Relaxed surfaces of La13Se12Bi11O24 (Amm2)

Miller indices refer to the conventional cell with roughly a = 33.5 Å, b = 5.6 Å, c = 12.5 Å. A slab's termination, or an adsorbate's site, needn't be the most stable one. Unless it was free, the lattice is the bulk crystal's, which may come from another functional.

A (011) slab (33 Bi, 39 La, 72 O and 36 Se atoms), relaxed in r2SCAN with the first 60 atoms held:
180
Lattice="6.8313 0 0 0 33.6231 0 0 0 30.0968" pbc="T T F"
Bi 4.371 2.783 12.939
Bi 4.371 30.84 12.939
Bi 4.443 8.427 12.972
Bi 4.44 14.017 12.97
Bi 4.44 19.606 12.97
Bi 4.443 25.197 12.972
O 2.751 1.455 13.731
O 2.835 4.243 13.741
O 2.845 7.03 13.75
O 2.846 9.824 13.75
O 2.846 12.619 13.749
O 2.846 15.414 13.749
O 2.846 18.209 13.749
O 2.846 21.004 13.749
O 2.846 23.799 13.75
O 2.845 26.594 13.75
O 2.835 29.38 13.741
O 2.751 32.168 13.731
Se 6.242 0 13.783
Se 6.26 5.638 13.79
Se 6.278 11.221 13.799
Se 6.278 16.812 13.799
Se 6.278 22.402 13.799
Se 6.26 27.985 13.79
La 0.952 2.879 14.477
La 0.99 8.429 14.494
La 0.989 14.016 14.494
La 0.989 19.607 14.494
La 0.99 25.194 14.494
La 0.952 30.745 14.477
La 3.294 0 15.533
La 3.515 5.615 15.632
La 3.518 11.222 15.634
La 3.517 16.812 15.634
La 3.518 22.401 15.634
La 3.515 28.008 15.632
O 1.584 1.455 16.319
Se 5.034 2.758 16.317
Se 5.057 8.425 16.328
Se 5.059 14.017 16.329
Se 5.059 19.606 16.329
Se 5.057 25.198 16.328
Se 5.034 30.865 16.317
O 1.584 32.168 16.319
O 1.648 4.243 16.376
O 1.661 7.03 16.378
O 1.661 9.824 16.378
O 1.661 12.619 16.378
O 1.661 15.414 16.378
O 1.661 18.209 16.378
O 1.661 21.004 16.378
O 1.661 23.799 16.378
O 1.661 26.594 16.378
O 1.648 29.38 16.376
La 6.678 0 17.059
Bi 0.068 5.645 17.158
Bi 0.067 11.221 17.158
Bi 0.066 16.812 17.157
Bi 0.067 22.402 17.158
Bi 0.068 27.979 17.158
Bi 6.759 2.796 8.284
Bi 6.812 8.414 8.325
Bi 6.815 14.016 8.319
Bi 6.815 19.607 8.319
Bi 6.812 25.209 8.325
Bi 6.759 30.827 8.284
O 5.15 1.503 8.555
O 5.15 32.121 8.555
O 5.256 4.178 8.71
O 5.26 7.077 8.713
O 5.262 9.759 8.697
O 5.263 12.675 8.694
O 5.263 15.355 8.696
O 5.263 18.268 8.696
O 5.263 20.948 8.694
O 5.262 23.864 8.697
O 5.26 26.546 8.713
O 5.256 29.446 8.71
Se 1.68 0 8.781
Se 1.771 5.631 8.784
Se 1.794 11.217 8.792
Se 1.794 16.812 8.791
Se 1.794 22.406 8.792
Se 1.771 27.992 8.784
La 3.399 2.901 9.321
La 3.453 14.015 9.348
La 3.453 19.608 9.348
La 3.399 30.722 9.321
La 3.452 8.425 9.351
La 3.452 25.198 9.351
La 5.579 0 10.253
La 5.809 5.62 10.428
La 5.808 11.219 10.409
La 5.809 16.812 10.411
La 5.808 22.404 10.409
La 5.809 28.003 10.428
Se 0.518 2.74 11.035
Se 0.518 30.883 11.035
Se 0.572 8.425 11.069
Se 0.575 14.015 11.063
Se 0.575 19.608 11.063
Se 0.572 25.198 11.069
O 3.907 1.479 11.173
O 3.907 32.144 11.173
O 3.943 4.226 11.257
O 3.965 7.045 11.265
O 3.971 9.805 11.26
O 3.971 12.635 11.26
O 3.97 15.397 11.26
O 3.97 18.227 11.26
O 3.971 20.988 11.26
O 3.971 23.818 11.26
O 3.965 26.579 11.265
O 3.943 29.397 11.257
La 2.191 0 11.897
Bi 2.391 5.646 11.978
Bi 2.396 11.221 11.967
Bi 2.396 16.812 11.967
Bi 2.396 22.402 11.967
Bi 2.391 27.977 11.978
Bi 2.05 2.748 18.112
Bi 2.05 30.875 18.112
Bi 2.113 8.425 18.169
Bi 2.11 14.016 18.162
Bi 2.11 19.607 18.162
Bi 2.113 25.199 18.169
Se 3.901 0 18.867
O 0.448 1.433 18.851
O 0.514 4.241 18.859
O 0.54 7.003 18.87
O 0.534 9.836 18.868
O 0.536 12.599 18.868
O 0.534 15.43 18.867
O 0.534 18.193 18.867
O 0.536 21.024 18.868
O 0.534 23.787 18.868
O 0.54 26.62 18.87
O 0.514 29.382 18.859
O 0.448 32.19 18.851
Se 3.91 5.6 19.086
Se 3.933 11.214 19.063
Se 3.93 16.812 19.063
Se 3.933 22.409 19.063
Se 3.91 28.024 19.086
La 5.482 2.803 19.71
La 5.538 8.409 19.728
La 5.528 14.012 19.72
La 5.528 19.611 19.72
La 5.538 25.214 19.728
La 5.482 30.82 19.71
La 0.923 0 20.685
La 1.049 5.566 20.765
La 1.052 11.217 20.78
La 1.05 16.812 20.779
La 1.052 22.406 20.78
La 1.049 28.058 20.765
Se 2.714 8.42 21.33
Se 2.708 14.015 21.334
Se 2.708 19.608 21.334
Se 2.714 25.203 21.33
O 6.006 1.329 21.405
Se 2.714 2.694 21.424
O 6.068 4.258 21.447
O 6.087 6.942 21.435
O 6.077 9.87 21.437
O 6.071 12.551 21.429
O 6.072 15.471 21.432
O 6.072 18.152 21.432
O 6.071 21.072 21.429
O 6.077 23.753 21.437
O 6.087 26.681 21.435
O 6.068 29.365 21.447
Se 2.714 30.929 21.424
O 6.006 32.294 21.405
Bi 4.532 5.615 21.813
Bi 4.52 11.206 21.805
Bi 4.519 16.812 21.806
Bi 4.52 22.417 21.805
Bi 4.532 28.009 21.813
La 4.434 0 21.998

A (100) slab (22 Bi, 26 La, 48 O and 24 Se atoms), relaxed in r2SCAN:
120
Lattice="6.8313 0 0 2.2164 10.2375 0 0 0 49.2631" pbc="T T F"
Se 6.328 9.033 7.773
La 1.602 0.436 8.191
Bi 1.617 7.123 8.24
O 2.661 8.878 8.919
O 6.725 1.308 9.163
O 3.411 6.36 9.325
O 4.972 3.623 9.418
Bi 6.64 3.101 10.471
Se 7.263 6.492 10.544
Bi 4.376 7.901 10.471
La 7.804 9.876 10.49
Se 2.885 1.244 10.659
La 3.398 4.437 10.696
O 6.269 1.401 11.935
O 2.826 8.912 11.861
O 5.251 3.879 12.149
O 4.048 6.431 12.059
La 1.3 0.578 13.313
Bi 4.726 2.149 13.443
Bi 2.404 7.268 13.37
Se 6.317 8.988 13.359
Se 1.779 3.892 13.462
La 5.855 5.719 13.518
O 2.876 8.958 14.742
O 6.326 1.352 14.777
O 3.968 6.464 14.828
O 5.17 3.831 14.882
Se 2.861 1.275 16.186
Bi 6.79 3.048 16.225
La 3.305 4.577 16.229
Se 7.387 6.432 16.233
Bi 4.462 8.181 16.198
La 7.841 9.7 16.169
O 6.288 1.332 17.587
O 5.184 3.835 17.631
O 3.994 6.471 17.613
O 2.854 8.951 17.572
La 1.318 0.592 19.005
Bi 4.7 2.123 18.987
Se 1.754 3.868 18.999
La 5.838 5.718 19.031
Bi 2.393 7.244 18.98
Se 6.276 8.996 18.984
O 6.286 1.342 20.379
O 5.154 3.82 20.403
O 3.965 6.456 20.396
O 2.857 8.947 20.374
La 7.801 9.68 21.743
La 3.275 4.559 21.761
Bi 4.387 8.138 21.847
Se 2.835 1.279 21.872
Bi 6.693 3.022 21.85
Se 7.357 6.401 21.875
O 6.212 1.281 23.171
O 5.077 3.814 23.186
O 3.91 6.403 23.182
O 2.765 8.931 23.167
La 1.093 0.496 24.625
La 4.477 2.022 24.633
Se 1.734 3.864 24.635
La 5.617 5.615 24.638
La 2.17 7.141 24.63
Se 6.258 8.983 24.628
O 6.218 1.284 26.081
O 5.072 3.812 26.096
O 3.905 6.4 26.092
O 2.769 8.933 26.077
Se 2.833 1.282 27.389
Bi 6.695 3.02 27.416
Se 7.359 6.398 27.391
Bi 4.386 8.14 27.413
La 3.277 4.561 27.52
La 7.799 9.677 27.503
O 6.273 1.337 28.868
O 5.164 3.828 28.889
O 3.979 6.461 28.884
O 2.847 8.939 28.86
La 1.314 0.599 30.233
Bi 4.7 2.125 30.283
Se 1.752 3.877 30.279
La 5.841 5.711 30.258
Bi 2.393 7.242 30.276
Se 6.278 8.987 30.264
O 2.877 8.953 31.632
O 6.302 1.352 31.65
O 5.161 3.832 31.691
O 3.981 6.451 31.676
Se 2.863 1.313 33.03
Bi 4.483 8.167 33.038
La 7.829 9.696 33.035
Bi 6.769 3.062 33.066
La 3.317 4.581 33.094
Se 7.385 6.394 33.077
O 6.276 1.345 34.435
O 2.862 8.95 34.381
O 5.183 3.839 34.521
O 4.018 6.471 34.486
La 1.331 0.6 35.745
Bi 2.419 7.267 35.821
Se 6.303 9.01 35.802
Bi 4.711 2.15 35.893
Se 1.793 3.869 35.904
La 5.824 5.697 35.95
O 2.943 8.998 37.114
O 6.356 1.312 37.204
O 3.962 6.52 37.328
O 5.134 3.793 37.402
Se 7.409 6.363 38.604
La 7.922 9.556 38.567
Se 2.739 1.373 38.719
Bi 6.683 2.782 38.792
La 3.28 4.757 38.773
Bi 4.333 8.22 38.792
O 2.665 8.741 39.845
O 5.719 1.241 39.939
O 4.418 6.427 40.1
O 4.968 3.759 40.344
Bi 3.924 2.005 41.023
La 6.125 5.555 41.072
Se 1.804 3.914 41.491

A (102) slab (22 Bi, 26 La, 48 O and 24 Se atoms), relaxed in r2SCAN with the first 73 atoms held:
120
Lattice="5.6148 0 0 2.8074 34.195 0 0 0 31.3966" pbc="T T F"
La 2.807 16.94 12.047
O 4.249 24.063 12.138
O 6.98 24.063 12.138
La 2.807 31.202 12.223
Se 5.615 5.544 12.337
Bi 5.615 28.392 12.492
O 4.249 21.315 12.647
O 6.98 21.315 12.647
Bi 5.615 14.237 12.806
Se 2.807 2.842 12.898
La 2.807 11.445 13.066
O 4.249 18.566 13.156
O 6.98 18.566 13.156
La 2.807 25.689 13.248
Se 5.615 0.119 13.342
Bi 5.615 22.895 13.507
O 1.366 15.818 13.665
O 4.249 15.818 13.665
Bi 5.615 8.754 13.822
Se 5.615 31.497 13.944
La 2.807 5.981 14.036
O 1.366 13.07 14.175
O 4.249 13.07 14.175
La 2.807 20.193 14.265
Se 2.807 28.747 14.398
Bi 5.615 17.399 14.525
La 5.615 3.16 14.612
O 1.366 10.322 14.683
O 4.249 10.322 14.683
Se 5.615 26.011 14.98
La 2.807 0.32 15.084
O 1.363 7.58 15.178
O 4.252 7.58 15.178
La 2.807 14.697 15.284
Se 2.807 23.249 15.419
Bi 5.615 11.903 15.546
O 1.388 4.823 15.606
O 4.227 4.823 15.606
Bi 2.807 31.849 15.878
Se 5.615 20.514 15.999
O 1.388 1.963 16.136
O 4.227 1.963 16.136
La 5.615 29.065 16.136
La 2.807 9.183 16.301
Se 2.807 17.753 16.437
Bi 5.615 6.339 16.496
O 4.17 33.43 16.723
O 7.06 33.43 16.723
Bi 2.807 26.365 16.893
Se 5.615 15.017 17.017
La 2.807 3.618 17.085
La 5.615 23.57 17.152
O 4.173 30.693 17.243
O 7.056 30.693 17.243
Bi 5.615 0.866 17.51
Se 2.807 12.254 17.453
O 4.173 27.945 17.753
O 7.056 27.945 17.753
Bi 2.807 20.868 17.911
Se 5.615 9.524 18.014
La 5.615 18.074 18.171
O 4.173 25.197 18.262
O 7.057 25.197 18.262
La 5.615 32.336 18.347
Se 2.807 6.678 18.461
Bi 2.807 29.527 18.616
O 4.173 22.449 18.77
O 7.057 22.449 18.77
Bi 2.807 15.371 18.93
Se 5.615 3.977 19.022
La 5.615 12.58 19.189
O 4.173 19.701 19.28
O 7.057 19.701 19.28
Se 2.807 30.539 8.185
Se 2.807 24.953 9.169
La 2.807 33.501 9.257
Bi 5.615 30.848 9.777
O 1.362 1.031 10.106
O 4.252 1.031 10.106
La 2.807 27.996 10.057
Se 2.807 19.456 10.17
Bi 5.615 25.248 10.713
O 4.268 32.434 10.674
O 6.962 32.434 10.674
La 5.615 2.577 11.08
La 2.807 22.454 11.08
O 4.274 29.551 11.126
O 6.956 29.551 11.126
Se 2.807 14.034 11.173
Bi 2.807 0.074 11.43
O 4.271 26.855 11.602
O 6.958 26.855 11.602
Bi 5.615 19.722 11.742
Se 2.807 8.669 12.188
La 5.615 26.826 19.31
Se 2.807 1.186 19.41
Bi 2.807 24.045 19.672
O 1.466 16.9 19.836
O 4.149 16.9 19.836
Bi 2.807 9.705 19.873
La 5.615 6.891 20.141
Se 5.615 29.836 20.226
O 1.468 14.207 20.346
O 4.147 14.207 20.346
La 5.615 21.332 20.32
La 2.807 4.178 20.592
O 1.473 11.332 20.746
O 4.142 11.332 20.746
Bi 2.807 18.536 20.698
Se 5.615 24.318 21.249
O 1.466 8.589 21.413
O 4.149 8.589 21.413
La 5.615 15.823 21.363
O 1.476 5.764 21.612
O 4.139 5.764 21.612
Bi 2.807 12.974 21.669
La 5.615 10.328 22.176
Se 5.615 18.796 22.27
Bi 2.807 7.148 22.493
Se 5.615 13.156 23.282

A (311) slab (33 Bi, 39 La, 72 O and 36 Se atoms), relaxed in r2SCAN with the first 72 atoms held:
180
Lattice="6.8313 0 0 0.0911 36.9639 0 0 0 29.6884" pbc="T T F"
Bi 4.443 19.529 12.349
Bi 6.678 31.865 12.32
Bi 2.132 7.233 12.359
O 0.538 5.638 12.488
O 1.661 11.757 12.545
O 2.846 17.934 12.476
O 3.955 24.046 12.527
O 5.059 30.328 12.489
O 6.276 36.426 12.556
Bi 0.066 10.162 12.673
Bi 2.375 22.446 12.657
Bi 4.683 34.842 12.691
Se 2.75 0.752 13.09
Se 5.059 13.049 13.08
Se 0.511 25.421 13.091
La 5.601 28.256 13.523
La 1.211 3.584 13.621
O 0.538 8.181 13.649
La 3.518 15.88 13.61
O 2.845 20.476 13.637
O 3.892 26.606 13.635
O 6.185 2.004 13.718
La 5.513 6.6 13.745
O 1.661 14.3 13.706
La 0.99 18.894 13.733
O 5.143 32.86 13.657
La 3.259 31.313 13.759
Se 3.971 9.431 14.274
Se 6.26 21.725 14.252
Se 1.736 34.109 14.281
Bi 6.66 0.021 14.694
Bi 2.132 12.318 14.681
Bi 4.371 24.675 14.664
O 0.538 10.723 14.81
O 2.835 23.014 14.787
O 3.892 29.252 14.843
O 5.153 35.391 14.822
O 6.185 4.546 14.879
O 1.661 16.842 14.867
La 2.154 27.622 14.911
Bi 4.591 2.95 15.007
Bi 0.067 15.247 14.996
Se 2.752 5.838 15.414
Se 5.057 18.136 15.403
Se 0.511 30.439 15.383
La 1.21 8.669 15.943
La 3.515 20.981 15.937
O 2.751 25.555 15.936
La 5.822 33.322 15.947
O 5.063 0.969 15.983
O 6.184 7.088 16.04
O 0.538 13.265 15.971
O 1.661 19.384 16.028
La 0.952 23.95 16.023
La 5.513 11.685 16.068
O 3.955 31.766 16.053
La 3.297 36.354 16.08
Se 1.663 2.219 16.608
Se 3.971 14.516 16.597
Se 6.242 26.857 16.588
Bi 6.656 5.107 17.015
Bi 2.136 17.402 17.005
Bi 4.371 29.739 16.976
O 5.062 3.512 17.144
O 0.539 15.807 17.132
O 2.751 28.201 17.145
O 6.184 9.631 17.201
O 1.648 21.919 17.183
O 3.968 34.299 17.212
Bi 4.59 8.036 17.329
Bi 0.068 20.32 17.313
Bi 2.375 32.715 17.347
O 6.486 32.055 7.619
O 2.185 7.358 7.741
O 4.484 19.653 7.73
Bi 6.232 0.069 8.295
Bi 1.73 12.342 8.289
Bi 4.103 24.587 8.264
Se 4.924 2.943 8.614
Se 0.4 15.242 8.602
Se 2.644 27.726 8.581
La 0.822 30.593 8.591
La 3.279 5.898 8.783
La 5.586 18.191 8.775
O 2.505 10.439 8.946
O 4.842 22.719 8.925
O 0.256 35.118 8.946
O 6.199 28.834 8.973
O 1.67 4.188 9.102
La 1.01 8.679 9.07
O 3.978 16.481 9.092
La 3.316 20.966 9.06
La 5.515 33.408 9.069
Se 1.781 23.95 9.428
Se 6.298 11.601 9.512
Se 4.048 36.307 9.525
O 0.428 0.645 10.04
O 2.752 12.943 10.029
O 5.062 25.231 10.012
Bi 0.135 27.195 10.04
Bi 2.404 2.472 10.101
Bi 4.718 14.766 10.088
O 6.162 31.401 10.228
O 1.617 6.682 10.292
Bi 2.333 17.313 10.349
O 3.925 18.98 10.28
La 4.422 29.71 10.261
Bi 0.027 5.025 10.361
Se 2.744 32.468 10.474
Se 5.014 7.907 10.617
Se 0.491 20.217 10.594
La 3.434 10.802 11.07
La 5.745 23.107 11.096
La 1.191 35.459 11.056
O 5.066 27.755 11.324
O 0.545 3.153 11.381
O 1.674 9.209 11.391
O 2.854 15.447 11.369
O 3.985 21.511 11.375
La 3.332 26.113 11.403
O 6.259 33.887 11.396
La 5.575 1.553 11.472
La 1.057 13.841 11.458
Se 3.867 4.259 11.926
Se 6.176 16.559 11.912
Se 1.585 28.904 11.942
Se 2.849 11.002 17.75
Se 5.06 23.307 17.688
Se 0.636 35.673 17.762
La 3.362 26.045 18.122
La 5.662 1.432 18.235
La 1.137 13.73 18.223
O 5.051 6.053 18.297
O 6.174 12.118 18.306
O 0.525 18.341 18.286
O 1.599 24.453 18.26
O 2.836 30.744 18.301
O 3.961 36.784 18.319
La 3.287 4.474 18.62
La 5.589 16.773 18.609
La 1.073 29.174 18.629
Se 1.71 7.344 19.067
Se 3.995 19.627 19.058
Se 6.331 32.021 19.088
Bi 6.7 10.262 19.331
Bi 2.123 22.584 19.307
Bi 4.491 34.926 19.343
O 5.102 8.581 19.393
O 0.572 20.873 19.368
O 2.896 33.247 19.407
Bi 1.995 0.494 19.606
Bi 4.308 12.804 19.586
O 3.967 2.326 19.661
O 6.264 14.614 19.65
La 6.709 25.313 19.654
O 1.67 26.953 19.669
Se 5.09 28.217 20.125
Se 0.421 3.651 20.178
Se 2.72 15.942 20.166
La 5.716 6.601 20.619
O 5.053 11.086 20.581
La 1.175 18.904 20.611
O 0.471 23.375 20.563
La 3.52 31.241 20.618
O 2.84 35.745 20.598
O 4.215 4.832 20.748
O 6.514 17.122 20.737
O 2.083 29.447 20.703
La 5.731 21.687 20.847
La 3.445 9.377 20.896
La 1.245 34.021 20.92
Se 3.951 24.727 21.013
Se 6.325 0 21.082
Se 1.796 12.296 21.067
Bi 4.981 2.937 21.401
Bi 0.449 15.23 21.39
Bi 2.836 27.497 21.378
O 4.543 7.914 21.945
O 6.811 20.216 21.911
O 2.342 32.546 21.951

A (611) slab (33 Bi, 39 La, 72 O and 36 Se atoms), relaxed in r2SCAN with the first 60 atoms held:
180
Lattice="6.8313 0 0 0.1823 45.5388 0 0 0 26.0038" pbc="T T F"
La 5.514 8.618 11.648
La 0.952 16.18 11.599
La 3.205 1.041 11.659
Bi 4.591 4.76 11.732
Bi 0.068 12.33 11.713
La 2.154 20.017 11.667
La 3.259 23.883 11.703
La 5.605 31.421 11.679
Bi 0.158 35.139 11.75
La 1.08 39 11.668
Bi 2.465 42.719 11.74
Bi 4.683 27.569 11.768
O 0.538 10.153 12.042
O 2.751 17.735 12.009
O 5.062 2.574 12.051
O 6.185 6.317 12.098
O 1.648 13.892 12.081
O 3.892 21.589 12.103
O 5.143 25.387 12.08
O 6.276 29.118 12.126
O 0.63 32.954 12.071
O 1.752 36.697 12.117
O 2.937 40.534 12.061
O 4.059 44.277 12.107
Se 1.663 3.573 13.031
Se 2.75 7.384 13.004
Se 3.952 11.153 13.011
Se 5.034 15.028 13.039
Se 6.242 18.774 13.028
Se 0.511 22.553 12.98
Se 2.841 30.182 13.03
Se 4.062 33.952 13.049
Se 5.15 37.762 13.023
Se 6.37 41.532 13.04
Se 0.627 45.342 13.013
Se 1.736 26.384 13.057
O 5.063 4.638 13.937
O 0.528 12.216 13.915
O 1.584 15.989 13.92
O 2.937 42.597 13.946
O 3.877 0.801 13.992
O 6.185 8.381 13.982
O 2.751 19.883 13.971
O 3.955 23.61 14.025
O 5.153 27.438 13.965
O 6.276 31.181 14.012
O 0.629 35.018 13.955
O 1.752 38.761 14.002
Bi 6.66 6.195 14.305
Bi 2.063 13.835 14.307
La 3.294 17.593 14.32
Bi 4.371 21.398 14.282
Bi 6.751 28.995 14.333
Bi 2.224 36.575 14.322
Bi 4.531 44.155 14.313
La 5.734 2.335 14.385
La 1.207 9.928 14.386
La 5.822 25.124 14.401
La 1.302 32.715 14.404
La 3.609 40.295 14.395
La 3.112 19.669 8.035
La 5.455 4.51 8.114
La 0.921 12.081 8.102
Bi 1.974 15.773 8.138
O 4.673 21.33 8.113
La 4.224 23.541 8.053
La 5.509 27.404 8.138
La 1.03 34.908 8.134
La 3.331 42.475 8.123
Bi 4.207 0.653 8.178
Bi 6.514 8.224 8.168
O 2.564 13.651 8.221
O 5.916 25.129 8.239
Bi 6.609 31.085 8.195
Bi 2.085 38.622 8.187
O 5.905 2.266 8.331
O 0.262 6.069 8.251
O 1.381 9.845 8.321
O 3.619 17.437 8.287
O 0.342 28.912 8.271
O 1.479 32.654 8.346
O 2.667 36.458 8.273
O 3.782 40.227 8.34
O 4.969 44.031 8.262
Se 2.794 3.221 9.226
Se 4.03 7.054 9.208
Se 5.098 10.804 9.217
Se 6.311 14.632 9.174
Se 1.648 22.206 9.246
Se 2.8 26.073 9.183
Se 4.098 29.896 9.249
Se 5.2 33.613 9.243
Se 6.43 37.435 9.23
Se 0.671 41.181 9.235
Se 1.904 45.011 9.22
Se 0.512 18.455 9.261
O 4.994 0.492 10.145
O 0.472 8.07 10.136
O 2.758 15.645 10.105
O 3.918 19.474 10.129
O 5.015 23.331 10.144
O 6.241 4.26 10.241
O 1.718 11.844 10.227
O 6.296 27.07 10.244
O 0.558 30.886 10.162
O 2.87 38.455 10.156
O 1.81 34.645 10.259
O 4.116 42.221 10.25
Bi 6.646 2.05 10.4
Bi 2.125 9.628 10.391
Bi 4.343 17.283 10.375
La 5.608 21.065 10.419
Bi 6.668 24.842 10.363
Bi 2.217 32.433 10.426
Bi 4.523 40.012 10.411
La 1.216 5.782 10.512
La 3.517 13.373 10.519
La 1.3 28.586 10.518
La 3.616 36.17 10.53
La 5.922 43.745 10.518
La 3.203 5.172 15.534
La 5.485 12.727 15.521
La 1.077 43.131 15.541
Bi 4.598 8.895 15.645
La 6.693 16.55 15.625
La 0.955 20.416 15.603
La 3.301 27.965 15.576
La 5.601 35.549 15.551
Bi 2.295 1.325 15.655
Bi 2.391 24.121 15.71
Bi 4.694 31.701 15.674
Bi 0.169 39.284 15.661
O 5.011 6.691 15.797
O 0.419 14.263 15.817
O 2.785 21.918 15.837
O 5.103 29.492 15.828
O 0.576 37.073 15.815
O 2.884 44.652 15.806
O 3.949 2.882 15.904
O 6.249 10.462 15.895
O 1.632 18.118 15.93
O 4.049 25.678 15.937
O 6.347 33.262 15.921
O 1.822 40.842 15.911
Se 6.149 0.149 16.814
Se 0.389 3.896 16.824
Se 1.628 7.719 16.794
Se 2.678 11.491 16.822
Se 3.88 15.378 16.755
Se 4.991 19.071 16.769
Se 6.245 22.965 16.837
Se 0.487 26.704 16.844
Se 1.719 30.532 16.834
Se 2.788 34.282 16.842
Se 4.023 38.111 16.824
Se 5.094 41.859 16.833
O 3.037 1.105 17.717
O 5.34 8.684 17.707
O 5.439 31.485 17.736
O 0.912 39.066 17.725
O 4.166 4.883 17.788
O 6.412 12.452 17.799
O 0.792 16.261 17.818
O 1.946 20.095 17.832
O 3.151 23.886 17.754
O 4.263 27.678 17.815
O 6.558 35.262 17.804
O 2.034 42.842 17.795
Bi 4.742 2.729 17.87
La 5.806 6.447 17.924
Bi 0.196 10.333 17.872
La 1.228 14.051 17.922
Bi 2.432 17.866 17.869
La 3.6 21.611 17.941
Bi 4.845 25.504 17.899
Bi 0.305 33.103 17.888
La 1.365 36.822 17.942
Bi 2.612 40.685 17.878
La 3.674 44.402 17.933
La 5.895 29.237 17.955

A (302) slab (22 Bi, 26 La, 48 O and 24 Se atoms), relaxed in r2SCAN with the first 45 atoms held:
120
Lattice="5.6148 0 0 2.8074 38.4654 0 0 0 26.1637" pbc="T T F"
O 1.42 4.752 11.17
O 4.195 4.752 11.17
O 1.366 17.683 11.217
O 4.249 17.683 11.217
O 4.173 30.479 11.231
O 7.057 30.479 11.231
La 5.615 6.624 11.543
La 2.807 19.578 11.751
La 5.615 32.375 11.765
Se 5.615 9.962 11.872
Se 2.807 22.842 11.871
Se 5.615 35.639 11.882
Bi 2.807 0.586 12.297
Bi 5.615 13.479 12.258
Bi 2.807 26.264 12.276
O 1.445 2.354 12.595
O 4.17 2.354 12.595
O 1.366 15.239 12.574
O 4.249 15.239 12.574
O 4.173 28.036 12.588
O 7.057 28.036 12.588
Bi 2.807 4.15 12.821
Bi 5.615 17.012 12.89
Bi 2.807 29.808 12.9
Se 2.807 7.58 13.264
La 2.807 10.917 13.343
Se 5.615 20.433 13.292
Se 2.807 33.231 13.305
La 5.615 23.698 13.412
La 2.807 36.494 13.428
O 1.363 12.797 13.916
O 4.252 12.797 13.916
O 4.173 25.593 13.946
O 7.057 25.593 13.946
O 4.249 38.39 13.959
O 6.981 38.39 13.959
La 5.615 1.834 14.482
La 2.807 14.675 14.471
La 5.615 27.488 14.479
Se 5.615 5.14 14.551
Se 2.807 17.953 14.585
Se 5.615 30.753 14.6
La 5.615 8.427 14.788
Bi 2.807 21.378 14.992
Bi 5.615 34.176 15.005
Se 5.615 4.936 7.945
La 5.615 8.031 8.144
Se 2.807 17.746 8.061
Se 5.615 30.53 8.073
La 2.807 20.798 8.252
La 5.615 33.586 8.267
O 1.362 9.898 8.561
O 4.253 9.898 8.561
O 4.169 22.703 8.595
O 7.061 22.703 8.595
O 4.251 35.489 8.604
O 6.978 35.489 8.604
La 5.615 11.603 9.237
La 2.807 24.401 9.211
La 5.615 37.186 9.218
Se 2.807 1.978 9.336
La 2.807 5.303 9.302
Se 5.615 14.87 9.363
Se 2.807 27.712 9.374
Bi 5.615 18.212 9.485
Bi 2.807 30.965 9.485
O 1.452 7.352 9.786
O 4.163 7.352 9.786
O 4.256 20.223 9.942
O 6.973 20.223 9.942
Bi 2.807 9.217 10.041
O 4.171 33.016 9.96
O 7.059 33.016 9.96
Bi 5.615 22.062 10.109
Bi 2.807 34.838 10.12
La 2.807 15.761 10.516
La 5.615 28.552 10.533
La 5.615 2.808 10.553
Se 2.807 12.446 10.638
Se 5.615 25.279 10.697
Se 2.807 38.068 10.723
O 1.364 10.279 15.231
O 4.251 10.279 15.231
O 4.148 23.098 15.329
O 7.082 23.098 15.329
O 4.274 35.894 15.348
O 6.955 35.894 15.348
Bi 5.615 12.24 15.587
Bi 2.807 25.144 15.638
Bi 5.615 37.955 15.655
Se 2.807 2.727 16.022
Se 5.615 15.627 16.026
Se 2.807 28.392 16.045
La 2.807 5.983 16.117
La 5.615 18.851 16.094
La 2.807 31.657 16.103
O 1.372 7.869 16.785
O 4.242 7.869 16.785
La 2.807 9.88 16.88
O 4.158 20.766 16.858
O 7.072 20.766 16.858
O 4.262 33.56 16.877
O 6.967 33.56 16.877
La 5.615 22.718 16.997
La 2.807 35.523 17.012
Se 5.615 0.021 17.227
Bi 5.615 3.83 17.229
Se 2.807 12.854 17.187
Bi 2.807 16.668 17.212
Se 5.615 25.68 17.218
Bi 5.615 29.469 17.223
O 1.312 5.376 17.877
O 4.303 5.376 17.877
O 1.491 18.239 17.866
O 4.124 18.239 17.866
O 4.297 31.032 17.876
O 6.933 31.032 17.876
Bi 5.615 7.062 18.251
Bi 2.807 19.87 18.319
Bi 5.615 32.666 18.331
